Relaxed structures: I4/mcm Mo5Ge3(101) on P-6m2 WC(11-20)

1 cell of Mo5Ge3(101) on 4 of WC(11-20), with [1-1-1] along [1-102]; the film is strained by +2.9% and +2.4% in the plane and −1.8% along its normal. The learned potential PET-MAD placed the film on the substrate, for up to three pairs of terminations. DFT then relaxed up to 6 Å on each side of the interface, with the rest of the substrate held and the rest of the film rigid, and the same atoms of each slab alone.

The interface (32 C, 18 Ge, 30 Mo and 32 W atoms), relaxed in r2SCAN+rVV10:
112
Lattice="5.6658 5.0315 0 -5.6658 5.0315 0 0 0 38.4" pbc="T T F"
W 0 2.423 7.517
W -2.833 7.454 7.517
W 0 7.454 7.517
W 2.833 7.454 7.517
C -4.248 5.992 7.55
C -1.415 5.992 7.55
C 1.417 5.992 7.55
C 4.25 5.992 7.55
W 0.001 0.006 8.814
C -1.417 3.365 8.846
C 1.415 3.365 8.846
W -2.832 5.037 8.814
W 0.001 5.037 8.814
W 2.834 5.037 8.814
C -1.417 8.396 8.846
C 1.415 8.396 8.846
W -2.833 2.526 10.315
W 0 2.526 10.315
W 2.833 2.526 10.315
C -4.251 5.867 10.315
C -1.418 5.867 10.315
C 1.415 5.867 10.315
C 4.248 5.867 10.315
W 0 7.557 10.315
C -1.419 3.351 11.764
C 1.414 3.351 11.764
W -5.665 5.031 11.76
W -2.832 5.031 11.76
W 0.001 5.031 11.76
W 2.834 5.031 11.76
C -1.419 8.382 11.764
C 1.414 8.382 11.764
W -2.835 2.518 13.227
W -0.003 2.516 13.215
C -4.25 5.874 13.204
C -1.414 5.877 13.207
C 1.419 5.877 13.21
C 4.245 5.874 13.213
W -2.832 7.547 13.216
W 0.002 7.55 13.224
W 0 5.038 14.643
C -1.428 3.357 14.677
C 1.417 3.36 14.65
W -2.836 5.032 14.66
W 2.835 5.042 14.668
C -1.412 8.392 14.679
C 1.422 8.387 14.69
W -0.001 10.057 14.654
W -0.003 2.52 16.108
C -4.251 5.873 16.083
C -1.416 5.885 16.117
C 1.43 5.896 16.119
C 4.224 5.889 16.148
W -2.826 7.551 16.114
W -2.83 2.529 16.19
W 0.002 7.563 16.166
C 1.43 3.503 17.273
W -2.815 5.027 17.545
W -0.02 4.998 17.459
W -0.013 10.038 17.491
C -1.43 3.458 17.574
W 2.842 5.014 17.582
C -1.408 8.444 17.615
C 1.402 8.442 17.633
Mo 1.403 2.195 18.736
Mo 0.327 7.225 19.021
Ge -0.82 1.234 19.593
Mo -1.326 3.781 19.766
Mo -4.297 4.499 19.754
Ge 1.239 4.736 19.762
Mo 4.027 3.763 19.903
Ge -2.18 6.266 20.042
Mo 2.607 6.944 20.689
Mo 1.229 2.249 21.393
Ge 0.409 7.986 21.709
Mo -0.156 5.414 21.949
Mo -3.154 4.625 21.976
Ge 2.495 4.575 21.972
Mo 5.195 5.414 22.156
Ge -1.085 2.93 22.378
Mo -1.868 7.287 22.708
Mo 2.383 6.93 23.48
Ge -4.068 6.306 23.863
Mo 0.997 3.831 24.099
Mo -1.994 4.612 24.183
Ge 3.67 4.611 24.185
Mo 0.667 8.87 24.27
Ge 0.102 6.311 24.534
Mo -0.727 1.894 24.941
Mo -2.11 7.318 25.605
Ge -2.944 2.904 26.005
Mo -0.852 4.604 26.333
Ge 4.84 4.617 26.334
Mo 2.164 5.37 26.294
Mo -3.845 5.373 26.4
Ge 1.232 2.883 26.697
Mo 0.396 7.319 27.114
Mo -0.976 1.878 27.795
Ge -1.847 6.362 28.115
Mo 3.286 3.892 28.336
Ge -5.228 4.648 28.48
Mo 0.337 4.594 28.542
Mo -2.678 3.894 28.612
Ge 2.425 6.37 29.07
Mo 1.506 1.925 29.311
Mo 0.135 7.427 29.704
Mo 4.487 5.146 30.286
Ge -0.692 2.809 30.423
Mo -1.616 5.293 30.464
Mo 1.542 4.431 30.57
Ge -4.183 4.617 30.858
Ge -2.156 7.838 30.899

The strained slab of I4/mcm Mo5Ge3(101) alone (18 Ge and 30 Mo atoms), relaxed in r2SCAN+rVV10:
48
Lattice="5.6658 5.0315 0 -5.6658 5.0315 0 0 0 25.6" pbc="T T F"
Mo 1.237 2.503 6.849
Ge 1.799 4.948 6.806
Ge -0.966 1.27 7.259
Mo 0.131 6.711 7.514
Mo -4.669 4.635 7.738
Ge -2.394 6.189 7.748
Mo -0.768 3.993 7.753
Mo 4.002 3.816 7.992
Mo 2.505 6.878 8.517
Mo 1.218 2.313 9.209
Ge 0.417 8.001 9.701
Mo -3.209 4.628 9.757
Ge 2.399 4.611 9.802
Mo -0.159 5.393 9.793
Mo 5.128 5.396 10.018
Ge -1.144 2.921 10.206
Mo -1.927 7.256 10.545
Mo 2.388 6.92 11.362
Ge -4.093 6.295 11.709
Mo 0.976 3.838 11.968
Mo -2.015 4.619 12.053
Ge 3.648 4.618 12.055
Mo 0.646 8.878 12.139
Ge 0.081 6.319 12.404
Mo -0.749 1.901 12.81
Mo -2.131 7.325 13.475
Ge -2.965 2.911 13.875
Mo -0.873 4.611 14.203
Ge 4.819 4.624 14.204
Mo 2.142 5.377 14.163
Mo -3.866 5.38 14.27
Ge 1.21 2.89 14.567
Mo 0.375 7.327 14.984
Mo -0.997 1.885 15.664
Ge -1.869 6.369 15.985
Mo 3.265 3.899 16.206
Ge 0.416 9.687 16.349
Mo 0.315 4.601 16.412
Mo -2.7 3.902 16.482
Ge 2.404 6.377 16.94
Mo 1.484 1.933 17.181
Mo 0.114 7.434 17.574
Mo 4.466 5.154 18.156
Ge -0.714 2.817 18.293
Mo -1.637 5.301 18.334
Mo 1.521 4.439 18.439
Ge -4.204 4.624 18.728
Ge -2.178 7.845 18.769

The interface (32 C, 18 Ge, 30 Mo and 32 W atoms), relaxed in r2SCAN+rVV10:
112
Lattice="5.6658 5.0315 0 -5.6658 5.0315 0 0 0 38.4" pbc="T T F"
W 0 2.423 7.634
W -2.833 7.454 7.634
W 0 7.454 7.634
W 2.833 7.454 7.634
C -4.248 5.992 7.667
C -1.415 5.992 7.667
C 1.417 5.992 7.667
C 4.25 5.992 7.667
W 0.001 0.006 8.931
W -2.832 5.037 8.931
W 0.001 5.037 8.931
W 2.834 5.037 8.931
C -1.417 3.365 8.963
C 1.415 3.365 8.963
C -1.417 8.396 8.963
C 1.415 8.396 8.963
W -2.833 2.526 10.432
W 0 2.526 10.432
W 2.833 2.526 10.432
C -4.251 5.867 10.432
C -1.418 5.867 10.432
C 1.415 5.867 10.432
C 4.248 5.867 10.432
W 0 7.557 10.432
C -1.419 3.351 11.881
C 1.414 3.351 11.881
W -5.665 5.031 11.877
W -2.832 5.031 11.877
W 0.001 5.031 11.877
W 2.834 5.031 11.877
C -1.419 8.382 11.881
C 1.414 8.382 11.881
W -2.831 2.517 13.337
W -0.002 2.515 13.344
W 2.831 2.517 13.335
C -4.254 5.876 13.326
C -1.417 5.874 13.322
C 1.42 5.874 13.325
C 4.251 5.876 13.33
W 0 7.547 13.335
W -0.006 0.009 14.791
C -1.413 3.35 14.807
C 1.411 3.35 14.803
W -2.832 5.032 14.756
W 0.003 5.027 14.77
W 2.834 5.035 14.772
C -1.409 8.388 14.788
C 1.413 8.389 14.786
C -4.305 5.888 16.242
C -1.393 5.884 16.205
C 1.424 5.889 16.22
W 0.001 7.548 16.24
W -2.832 2.531 16.272
W -0.002 2.517 16.305
W 2.83 2.52 16.255
C 4.273 5.872 16.275
W -2.83 5.054 17.535
W 0.045 4.998 17.642
W 2.798 5.011 17.613
C -1.461 8.447 17.58
C 1.463 8.459 17.576
C 1.442 3.349 17.746
W -0.008 10.034 17.699
C -1.446 3.424 17.804
Ge -0.056 7.11 19.234
Mo 0.047 2.714 19.313
Mo -3.1 2.828 19.289
Mo 3.046 2.82 19.274
Ge 4.027 5.732 19.63
Mo -1.505 4.876 19.747
Ge -3.97 5.644 19.699
Mo 1.528 4.993 20.281
Mo 0.072 9.376 21.142
Ge 1.415 7.199 21.631
Mo 1.403 2.148 21.698
Ge -0.468 3.859 21.73
Mo -1.158 6.573 21.812
Mo -1.571 1.415 22.033
Ge 3.374 3.889 21.99
Mo -3.017 4.479 22.341
Mo 1.373 4.947 23.305
Ge 0.521 0.493 23.57
Mo -3.044 7.193 23.894
Ge 2.547 7.272 23.919
Mo -0.068 8.052 23.903
Mo -0.379 2.942 24.135
Ge -0.957 5.5 24.289
Mo 3.88 4.886 24.695
Mo -3.168 4.494 25.36
Ge 1.664 3.876 25.76
Mo 1.101 6.436 26.027
Ge -1.903 2.176 26.113
Mo -1.904 7.211 26.109
Mo 0.759 1.395 26.16
Ge 0.197 8.906 26.491
Mo -0.676 4.487 26.856
Mo 3.676 4.89 27.552
Ge -2.877 5.481 27.889
Mo 2.251 7.942 28.131
Ge -0.632 2.172 28.273
Mo 1.93 2.943 28.431
Ge 1.292 5.523 28.438
Mo -0.76 7.201 28.365
Mo -5.156 4.908 29.074
Mo -0.866 4.413 29.644
Mo 3.402 6.488 30.077
Ge 4.11 3.843 30.297
Mo -2.8 6.511 30.298
Mo 0.554 7.057 30.397
Mo 1.595 4.345 30.631
Ge -3.243 3.86 30.664
Ge 0.294 2.075 30.793

The strained slab of I4/mcm Mo5Ge3(101) alone (18 Ge and 30 Mo atoms), relaxed in r2SCAN+rVV10:
48
Lattice="5.6658 5.0315 0 -5.6658 5.0315 0 0 0 25.6" pbc="T T F"
Mo -0.74 4.741 7.075
Ge 4.018 5.428 7.094
Ge 0.302 7.185 7.083
Mo 0.161 2.301 7.33
Ge -3.283 5.377 7.515
Mo -2.331 7.871 7.53
Mo -2.688 2.751 7.768
Mo 1.597 4.888 8.155
Mo 0.238 9.431 8.8
Mo 1.485 2.048 9.408
Ge -0.566 3.728 9.385
Mo -1.27 6.285 9.38
Ge 1.277 7.127 9.527
Mo 4.075 6.361 9.69
Ge 3.566 3.794 9.918
Mo -2.933 4.424 10.266
Mo 1.379 4.802 10.993
Ge -5.138 5.446 11.312
Mo -0.095 7.978 11.649
Mo -3.055 7.105 11.698
Ge 2.561 7.138 11.697
Mo -0.369 2.844 11.851
Ge -0.951 5.415 12.057
Mo 3.885 4.801 12.463
Mo -3.163 4.408 13.128
Ge 1.669 3.791 13.528
Mo 1.106 6.35 13.796
Mo 0.764 1.31 13.928
Ge -1.897 2.091 13.881
Mo -1.899 7.125 13.877
Ge 0.202 8.821 14.259
Mo -0.67 4.401 14.624
Mo 3.681 4.804 15.32
Ge -2.872 5.396 15.657
Mo 2.257 7.857 15.899
Ge -0.627 2.086 16.041
Mo -0.755 7.116 16.133
Mo 1.935 2.858 16.199
Ge 1.297 5.438 16.206
Mo -5.151 4.823 16.842
Mo -0.86 4.328 17.412
Mo 3.407 6.403 17.845
Ge 4.115 3.758 18.065
Mo -2.795 6.425 18.066
Mo 0.559 6.972 18.165
Ge -3.237 3.774 18.432
Mo 1.6 4.26 18.399
Ge 0.299 1.99 18.561

The interface (32 C, 18 Ge, 30 Mo and 32 W atoms), relaxed in r2SCAN+rVV10:
112
Lattice="5.6658 5.0315 0 -5.6658 5.0315 0 0 0 38.4" pbc="T T F"
W 0 2.423 7.463
C -4.248 5.992 7.496
C -1.415 5.992 7.496
C 1.417 5.992 7.496
C 4.25 5.992 7.496
W -2.833 7.454 7.463
W 0 7.454 7.463
W 2.833 7.454 7.463
W 0.001 0.006 8.76
C -1.417 3.365 8.791
C 1.415 3.365 8.791
W -2.832 5.037 8.76
W 0.001 5.037 8.76
W 2.834 5.037 8.76
C -1.417 8.396 8.791
C 1.415 8.396 8.791
W -2.833 2.526 10.261
W 0 2.526 10.261
W 2.833 2.526 10.261
C -4.251 5.867 10.261
C -1.418 5.867 10.261
C 1.415 5.867 10.261
C 4.248 5.867 10.261
W 0 7.557 10.261
C -1.419 3.351 11.71
C 1.414 3.351 11.71
W -5.665 5.031 11.706
W -2.832 5.031 11.706
W 0.001 5.031 11.706
W 2.834 5.031 11.706
C -1.419 8.382 11.71
C 1.414 8.382 11.71
W -0.001 2.514 13.16
W 2.833 2.515 13.164
C -4.249 5.873 13.152
C -1.415 5.875 13.154
C 1.418 5.876 13.156
C 4.248 5.873 13.158
W 0.002 7.547 13.165
W 2.832 7.547 13.169
C -1.419 3.351 14.624
C 1.422 3.36 14.608
W -5.663 5.03 14.598
W -2.833 5.027 14.605
W -0.001 5.036 14.594
W 2.833 5.037 14.616
C -1.416 8.385 14.624
C 1.417 8.382 14.631
C -4.231 5.895 16.038
W -0.001 2.523 16.073
W 2.836 2.518 16.063
C -1.435 5.878 16.058
C 1.44 5.873 16.091
C 4.224 5.857 16.098
W 2.838 7.534 16.107
W 0.002 7.561 16.105
C 1.368 3.447 17.361
W -5.63 5.035 17.415
W -0.041 5.002 17.402
W -2.833 5.001 17.508
W 2.827 5.015 17.539
C -1.358 8.449 17.46
C -1.41 3.346 17.561
C 1.415 8.444 17.588
Ge -2.775 7.217 18.892
Mo -2.793 2.599 19.039
Mo 0.312 2.897 19.115
Mo -0.074 7.98 19.161
Ge 1.13 5.702 19.419
Ge 4.862 5.669 19.655
Mo -1.438 5.114 20
Mo 2.892 4.531 20.843
Ge -3.677 4.072 20.961
Mo 1.422 1.584 21.346
Ge -1.596 7.315 21.33
Mo -1.632 2.393 21.381
Ge 0.485 4.051 21.72
Mo 1.115 6.685 21.712
Mo -0.254 9.69 22.134
Mo -1.659 5.033 22.933
Ge 3.177 5.686 23.246
Mo 2.562 3.135 23.483
Mo -0.412 2.321 23.557
Ge -0.477 7.384 23.592
Mo -3.393 3.169 23.695
Ge -3.986 5.693 23.919
Mo 0.87 5.039 24.334
Mo 5.153 4.647 24.999
Ge -1.347 4.029 25.399
Mo 0.751 2.333 25.748
Mo -1.909 6.589 25.667
Mo 3.424 6.583 25.836
Ge 0.752 7.361 25.752
Ge 2.833 4.008 26.061
Mo -3.675 4.64 26.471
Mo 0.678 5.045 27.189
Ge -0.15 0.615 27.568
Mo -0.749 8.105 27.777
Mo 1.941 2.334 27.992
Mo -1.13 3.071 28.047
Ge 1.988 7.386 27.982
Ge -1.691 5.682 28.086
Mo 3.184 5.062 28.585
Mo -3.827 4.641 29.279
Mo 0.382 6.582 29.78
Ge 1.075 3.906 29.917
Mo -0.383 1.622 29.998
Mo -2.299 7.414 30.038
Mo -1.383 4.496 30.277
Ge -0.309 9.034 30.542
Ge 2.715 7.602 30.795
Mo 3.135 5.123 30.961

The strained slab of I4/mcm Mo5Ge3(101) alone (18 Ge and 30 Mo atoms), relaxed in r2SCAN+rVV10:
48
Lattice="5.6658 5.0315 0 -5.6658 5.0315 0 0 0 25.6" pbc="T T F"
Ge 0.821 5.457 6.728
Ge -2.851 7.286 6.867
Ge 5.154 5.444 7.218
Mo 2.833 7.07 7.155
Mo 0.275 2.95 7.282
Mo -0.117 7.828 7.455
Mo -1.413 5.136 8.045
Mo 2.874 4.698 8.423
Ge -3.65 3.992 8.633
Mo 1.35 1.477 9.137
Mo -1.595 2.224 9.128
Ge -1.811 7.381 9.216
Mo 1.046 6.58 9.374
Ge 0.559 4.016 9.606
Mo -0.235 9.613 9.884
Mo -1.684 4.966 10.641
Ge 3.19 5.606 11.026
Mo 2.562 3.11 11.335
Mo -0.404 2.272 11.385
Ge -0.459 7.309 11.376
Mo -3.392 3.041 11.453
Ge -4 5.598 11.726
Mo 0.849 4.966 12.139
Mo 5.132 4.574 12.803
Ge -1.368 3.956 13.204
Mo -1.93 6.516 13.471
Mo 0.73 2.26 13.553
Mo 3.403 6.51 13.641
Ge 0.732 7.288 13.556
Ge 2.812 3.935 13.866
Mo -3.696 4.568 14.276
Mo 0.657 4.972 14.994
Ge -0.171 0.542 15.373
Mo -0.77 8.032 15.582
Mo 1.921 2.262 15.797
Ge 1.967 7.314 15.786
Mo -1.151 2.998 15.852
Ge -1.711 5.609 15.891
Mo 3.163 4.989 16.39
Mo -3.847 4.568 17.083
Mo 0.361 6.509 17.585
Ge 1.054 3.833 17.722
Mo -0.403 1.549 17.803
Mo -2.319 7.341 17.842
Mo -1.404 4.424 18.082
Ge -0.33 8.962 18.347
Ge 2.694 7.529 18.6
Mo 3.114 5.051 18.766
